Relaxed structures from a DFT study of Al on Si's site at the extrinsic stacking fault on (111) in SiC (F-43m)

They can include metastable forms and reference structures, such as a clean host or a free molecule. Learned potentials proposed many of the starting structures, and made any amorphous part.

A guest at one site (AlC120Si119, charge -1), relaxed in r2SCAN:
240
Lattice="9.2414 -5.3355 0 0 10.671 0 0 0 25.1666" pbc="T T T"
Si 3.081 -0.013 0.003
Si 1.529 2.674 0.003
Si 4.632 2.674 0.003
C 3.081 -0.082 1.849
C 1.469 2.709 1.849
C 4.692 2.709 1.849
C 7.687 -2.664 1.879
C 0.004 0.003 1.879
C 6.157 0.002 1.879
C 9.231 0.011 1.879
C 7.716 2.671 1.879
C 3.081 5.331 1.879
C 6.172 5.346 1.879
C 1.536 7.989 1.879
C 4.625 7.989 1.879
Si 6.161 -3.557 2.503
Si 1.554 -0.895 2.495
Si 4.608 -0.895 2.495
Si 7.695 -0.886 2.502
Si 0.001 1.793 2.495
Al 3.081 1.779 2.506
Si 6.16 1.793 2.495
Si 1.528 4.438 2.495
Si 4.633 4.438 2.495
Si 7.707 4.45 2.502
Si 0 7.114 2.503
Si 3.081 7.107 2.502
C 6.161 -3.557 4.397
C 1.541 -0.888 4.395
C 4.62 -0.888 4.395
C 7.701 -0.889 4.395
C 0.001 1.779 4.395
C 6.16 1.779 4.395
C 1.541 4.446 4.395
C 4.62 4.446 4.395
C 7.702 4.447 4.395
C 0 7.114 4.397
C 3.081 7.113 4.395
C 3.081 1.779 4.485
Si 7.705 -4.445 5.016
Si 3.081 -1.776 5.015
Si 6.158 -1.776 5.016
Si 1.552 0.896 5.028
Si 4.609 0.896 5.028
Si 7.698 0.891 5.016
Si 3.081 3.544 5.028
Si 0.002 3.556 5.015
Si 6.159 3.556 5.015
Si 1.541 6.221 5.016
Si 4.62 6.221 5.016
Si 0.003 8.895 5.016
C 3.081 -1.778 6.912
C 6.162 -1.779 6.912
C 1.531 0.884 6.927
C 4.63 0.884 6.927
C 7.702 0.888 6.912
C 0.001 3.557 6.912
C 3.081 3.567 6.927
C 6.161 3.557 6.912
C 9.24 3.557 6.912
C 1.541 6.226 6.912
C 4.62 6.226 6.912
C 7.701 6.224 6.912
Si 4.621 -2.667 7.533
Si 7.702 -2.668 7.533
Si 3.081 0.002 7.536
Si 6.163 -0.001 7.539
Si 1.542 2.667 7.536
Si 4.62 2.667 7.536
Si 7.701 2.667 7.533
Si 0.001 5.335 7.533
Si 3.081 5.338 7.539
Si 6.16 5.335 7.533
Si 9.24 5.334 7.539
Si 1.54 8.004 7.533
C 4.621 -2.667 9.427
C 7.702 -2.668 9.427
C 3.081 -0.001 9.43
C 6.165 -0.002 9.432
C 1.54 2.668 9.43
C 4.622 2.668 9.43
C 7.701 2.667 9.427
C 0.001 5.336 9.427
C 3.081 5.34 9.432
C 6.16 5.336 9.427
C 9.238 5.334 9.432
C 1.54 8.004 9.427
Si 6.161 -3.557 10.054
Si 1.54 -0.889 10.056
Si 4.622 -0.889 10.056
Si 7.703 -0.89 10.057
Si 0 1.778 10.056
Si 3.081 1.779 10.056
Si 6.162 1.778 10.056
Si 1.541 4.447 10.056
Si 4.62 4.447 10.056
Si 7.7 4.445 10.057
Si 0 7.114 10.054
Si 3.081 7.116 10.057
C 6.161 -3.557 11.951
C 1.54 -0.889 11.952
C 4.621 -0.889 11.952
C 7.703 -0.89 11.953
C 0 1.778 11.952
C 3.081 1.779 11.953
C 6.162 1.778 11.952
C 1.541 4.447 11.952
C 4.621 4.447 11.952
C 7.7 4.446 11.953
C 0 7.114 11.951
C 3.081 7.116 11.953
Si 4.621 -2.667 12.575
Si 7.702 -2.668 12.575
Si 0 0 12.575
Si 3.081 0 12.575
Si 6.162 0 12.575
Si 1.54 2.668 12.575
Si 4.621 2.668 12.575
Si 7.701 2.668 12.575
Si 0.001 5.336 12.575
Si 3.081 5.336 12.575
Si 6.161 5.336 12.575
Si 1.54 8.004 12.575
C 4.621 -2.668 14.463
C 7.701 -2.668 14.463
C 0 0 14.462
C 3.081 0 14.462
C 6.161 0 14.462
C 1.54 2.668 14.462
C 4.621 2.668 14.462
C 7.702 2.668 14.463
C 0 5.336 14.463
C 3.081 5.336 14.462
C 6.161 5.336 14.463
C 1.54 8.003 14.463
Si 7.701 -4.446 15.095
Si 3.081 -1.778 15.095
Si 6.161 -1.778 15.095
Si 1.541 0.889 15.095
Si 4.621 0.889 15.095
Si 7.702 0.889 15.095
Si 0 3.557 15.095
Si 3.081 3.557 15.095
Si 6.161 3.557 15.095
Si 1.541 6.225 15.095
Si 4.621 6.225 15.095
Si 0 8.893 15.095
C 7.701 -4.446 16.986
C 3.081 -1.778 16.987
C 6.161 -1.778 16.986
C 1.541 0.89 16.986
C 4.621 0.89 16.986
C 7.701 0.889 16.986
C 0 3.557 16.987
C 3.081 3.557 16.986
C 6.161 3.557 16.987
C 1.541 6.225 16.986
C 4.621 6.225 16.986
C 0 8.893 16.986
Si 4.621 -2.668 17.615
Si 7.701 -2.668 17.615
Si 0.001 0 17.614
Si 3.081 0 17.615
Si 6.161 0 17.614
Si 1.541 2.668 17.615
Si 4.621 2.668 17.615
Si 7.702 2.668 17.615
Si 0 5.336 17.615
Si 3.081 5.335 17.614
Si 6.161 5.336 17.615
Si 1.54 8.003 17.615
C 4.621 -2.668 19.498
C 7.701 -2.668 19.498
C 0.001 0.001 19.496
C 3.081 0 19.498
C 6.16 0.001 19.496
C 1.541 2.668 19.498
C 4.621 2.668 19.498
C 7.702 2.668 19.498
C 0 5.336 19.498
C 3.081 5.335 19.496
C 6.161 5.336 19.498
C 1.541 8.003 19.498
Si 6.161 -3.557 20.131
Si 1.541 -0.889 20.131
Si 4.621 -0.889 20.131
Si 7.7 -0.888 20.129
Si 0.001 1.779 20.131
Si 3.081 1.779 20.132
Si 6.161 1.779 20.131
Si 1.541 4.446 20.131
Si 4.621 4.446 20.131
Si 7.703 4.447 20.129
Si 0 7.114 20.131
Si 3.081 7.112 20.129
C 6.161 -3.557 22.014
C 1.541 -0.889 22.012
C 4.62 -0.889 22.012
C 7.698 -0.887 22.009
C 0.001 1.779 22.012
C 3.081 1.779 22.013
C 6.161 1.779 22.012
C 1.54 4.446 22.012
C 4.621 4.446 22.012
C 7.705 4.448 22.009
C 0 7.114 22.014
C 3.081 7.11 22.009
Si 7.703 -4.445 22.646
Si 6.159 -1.777 22.646
Si 9.237 -1.776 22.642
Si 7.699 0.89 22.646
Si 6.165 3.56 22.642
Si 1.54 6.223 22.646
Si 4.621 6.223 22.646
Si 0.002 8.894 22.646
Si 3.081 8.888 22.642
Si 1.541 0.89 22.651
Si 4.62 0.89 22.651
Si 3.081 3.556 22.651
C 7.704 -4.444 24.528
C 6.158 -1.777 24.528
C 9.232 -1.773 24.514
C 1.542 0.89 24.529
C 4.619 0.89 24.529
C 7.699 0.892 24.528
C 3.081 3.556 24.529
C 6.17 3.562 24.514
C 1.539 6.222 24.528
C 4.622 6.222 24.528
C 0.004 8.894 24.528
C 3.081 8.882 24.514
Si 7.699 -2.664 25.16
Si 0.005 0.003 25.163
Si 6.156 0.003 25.163
Si 9.237 0 25.16
Si 7.703 2.672 25.16
Si 3.081 5.33 25.163
Si 6.165 5.335 25.16
Si 1.543 8 25.16
Si 4.618 8 25.16

A guest at one site (AlC120Si119, charge -1), relaxed in r2SCAN:
240
Lattice="9.2414 -5.3355 0 0 10.671 0 0 0 25.1666" pbc="T T T"
C 4.62 -2.667 1.88
C 7.702 -2.668 1.88
C 3.08 0 1.879
C 6.161 0 1.881
C 1.54 2.667 1.88
C 4.622 2.669 1.88
C 7.702 2.669 1.88
C 0 5.335 1.88
C 3.081 5.336 1.881
C 6.162 5.336 1.88
C 1.54 8.004 1.879
C 0 0 1.97
Si 6.163 -3.558 2.5
Si 1.529 -0.882 2.512
Si 4.617 -0.887 2.501
Si 7.702 -0.893 2.501
Si 0 1.766 2.512
Si 3.078 1.778 2.5
Si 6.164 1.781 2.501
Si 1.54 4.443 2.501
Si 4.624 4.448 2.501
Si 7.713 4.453 2.512
Si 0 7.117 2.5
Si 3.078 7.117 2.501
C 6.162 -3.557 4.396
C 1.549 -0.894 4.412
C 4.622 -0.89 4.397
C 7.702 -0.888 4.397
C 0 1.789 4.412
C 3.08 1.779 4.396
C 6.16 1.779 4.397
C 1.54 4.448 4.397
C 4.62 4.446 4.397
C 7.692 4.441 4.412
C 0 7.115 4.396
C 3.082 7.114 4.397
Si 7.703 -4.447 5.021
Si 3.083 -1.779 5.024
Si 6.162 -1.779 5.018
Si 1.539 0.889 5.021
Si 4.62 0.889 5.018
Si 7.701 0.891 5.018
Si 0 3.56 5.024
Si 3.08 3.557 5.018
Si 6.159 3.556 5.024
Si 1.541 6.226 5.018
Si 4.622 6.224 5.018
Si 0 8.894 5.021
C 7.701 -4.446 6.916
C 3.084 -1.78 6.918
C 6.162 -1.778 6.912
C 1.541 0.89 6.916
C 4.62 0.889 6.912
C 7.701 0.89 6.912
C 0 3.561 6.918
C 3.08 3.557 6.912
C 6.158 3.555 6.918
C 1.541 6.226 6.912
C 4.621 6.225 6.912
C 0 8.892 6.916
Si 4.623 -2.668 7.537
Si 7.702 -2.667 7.537
Si 0 0 7.537
Si 3.081 0 7.537
Si 6.161 0 7.535
Si 1.54 2.669 7.537
Si 4.619 2.667 7.537
Si 7.7 2.668 7.537
Si 0 5.338 7.537
Si 3.081 5.336 7.535
Si 6.161 5.335 7.537
Si 1.541 8.004 7.537
C 4.622 -2.668 9.428
C 7.701 -2.667 9.427
C 0 0 9.428
C 3.081 0 9.427
C 6.161 0 9.426
C 1.54 2.668 9.427
C 4.62 2.667 9.427
C 7.701 2.668 9.427
C 0 5.337 9.428
C 3.081 5.336 9.426
C 6.161 5.336 9.427
C 1.541 8.003 9.427
Si 6.162 -3.557 10.057
Si 1.54 -0.889 10.057
Si 4.621 -0.889 10.057
Si 7.701 -0.888 10.057
Si 0 1.779 10.057
Si 3.08 1.778 10.057
Si 6.161 1.779 10.057
Si 1.54 4.447 10.057
Si 4.62 4.446 10.057
Si 7.701 4.446 10.057
Si 0 7.115 10.057
Si 3.081 7.114 10.057
C 6.161 -3.557 11.951
C 1.54 -0.889 11.951
C 4.621 -0.889 11.95
C 7.701 -0.889 11.95
C 0 1.779 11.951
C 3.08 1.779 11.951
C 6.161 1.779 11.95
C 1.54 4.447 11.95
C 4.621 4.446 11.95
C 7.701 4.446 11.951
C 0 7.114 11.951
C 3.081 7.114 11.95
Si 4.621 -2.668 12.576
Si 7.701 -2.668 12.576
Si 0 0 12.576
Si 3.081 0 12.576
Si 6.161 0 12.576
Si 1.54 2.668 12.576
Si 4.621 2.668 12.576
Si 7.701 2.668 12.576
Si 0 5.336 12.576
Si 3.081 5.336 12.576
Si 6.161 5.336 12.576
Si 1.54 8.003 12.576
C 4.621 -2.668 14.461
C 7.701 -2.668 14.461
C 0 0 14.461
C 3.081 0 14.46
C 6.161 0 14.461
C 1.54 2.668 14.461
C 4.621 2.668 14.461
C 7.701 2.668 14.461
C 0 5.336 14.461
C 3.081 5.336 14.461
C 6.161 5.336 14.461
C 1.54 8.003 14.461
Si 7.701 -4.446 15.096
Si 3.08 -1.778 15.095
Si 6.161 -1.778 15.096
Si 1.54 0.889 15.096
Si 4.621 0.889 15.096
Si 7.701 0.889 15.096
Si 0 3.557 15.095
Si 3.081 3.557 15.096
Si 6.161 3.557 15.095
Si 1.54 6.225 15.096
Si 4.621 6.225 15.096
Si 0 8.893 15.096
C 7.701 -4.446 16.985
C 3.08 -1.778 16.983
C 6.161 -1.778 16.985
C 1.54 0.889 16.985
C 4.621 0.89 16.985
C 7.701 0.889 16.985
C 0 3.556 16.983
C 3.081 3.557 16.985
C 6.162 3.558 16.983
C 1.54 6.225 16.985
C 4.621 6.225 16.985
C 0 8.893 16.985
Si 4.619 -2.667 17.614
Si 7.701 -2.668 17.616
Si 0 0 17.617
Si 3.08 0 17.616
Si 6.161 0 17.616
Si 1.54 2.668 17.616
Si 4.622 2.669 17.614
Si 7.701 2.668 17.616
Si 0 5.334 17.614
Si 3.081 5.336 17.616
Si 6.161 5.336 17.616
Si 1.54 8.004 17.616
C 4.617 -2.666 19.493
C 7.701 -2.668 19.496
C 0 0 19.498
C 3.08 0.001 19.496
C 6.161 0 19.498
C 1.541 2.667 19.496
C 4.624 2.67 19.493
C 7.702 2.668 19.496
C 0 5.332 19.493
C 3.081 5.336 19.498
C 6.162 5.336 19.496
C 1.539 8.004 19.496
Si 6.157 -3.554 20.127
Si 1.539 -0.889 20.136
Si 4.619 -0.888 20.131
Si 7.701 -0.891 20.131
Si 0 1.777 20.136
Si 3.085 1.781 20.127
Si 6.163 1.78 20.131
Si 1.54 4.444 20.131
Si 4.623 4.447 20.131
Si 7.702 4.447 20.136
Si 0 7.109 20.127
Si 3.079 7.115 20.131
C 6.152 -3.552 21.999
C 1.539 -0.888 22.014
C 4.618 -0.887 22.013
C 7.7 -0.892 22.013
C 0 1.777 22.014
C 3.09 1.784 21.999
C 6.164 1.78 22.013
C 1.541 4.443 22.013
C 4.623 4.449 22.013
C 7.703 4.447 22.014
C 0 7.104 21.999
C 3.077 7.115 22.013
Si 3.075 -1.775 22.647
Si 6.157 -1.779 22.645
Si 4.623 0.893 22.645
Si 7.704 0.886 22.645
Si 0 3.551 22.647
Si 3.085 3.557 22.645
Si 6.166 3.56 22.647
Si 1.538 6.221 22.645
Si 4.619 6.229 22.645
Si 7.69 -4.44 22.654
Si 1.552 0.896 22.654
Si 0 8.88 22.654
C 7.63 -4.405 24.5
C 3.076 -1.776 24.53
C 6.151 -1.767 24.531
C 1.612 0.931 24.5
C 4.635 0.893 24.531
C 7.697 0.875 24.531
C 0 3.552 24.53
C 3.091 3.568 24.531
C 6.165 3.56 24.53
C 1.545 6.211 24.531
C 4.606 6.229 24.531
C 0 8.81 24.5
Si 7.689 -2.676 25.147
Si 3.079 0.015 25.147
Si 1.552 2.66 25.147
Si 7.714 2.662 25.147
Si 6.162 5.35 25.147
Si 1.527 7.997 25.147
Si 4.615 -2.664 25.153
Al 0 0 25.157
Si 6.161 0 25.154
Si 4.627 2.672 25.153
Si 0 5.329 25.153
Si 3.081 5.336 25.154
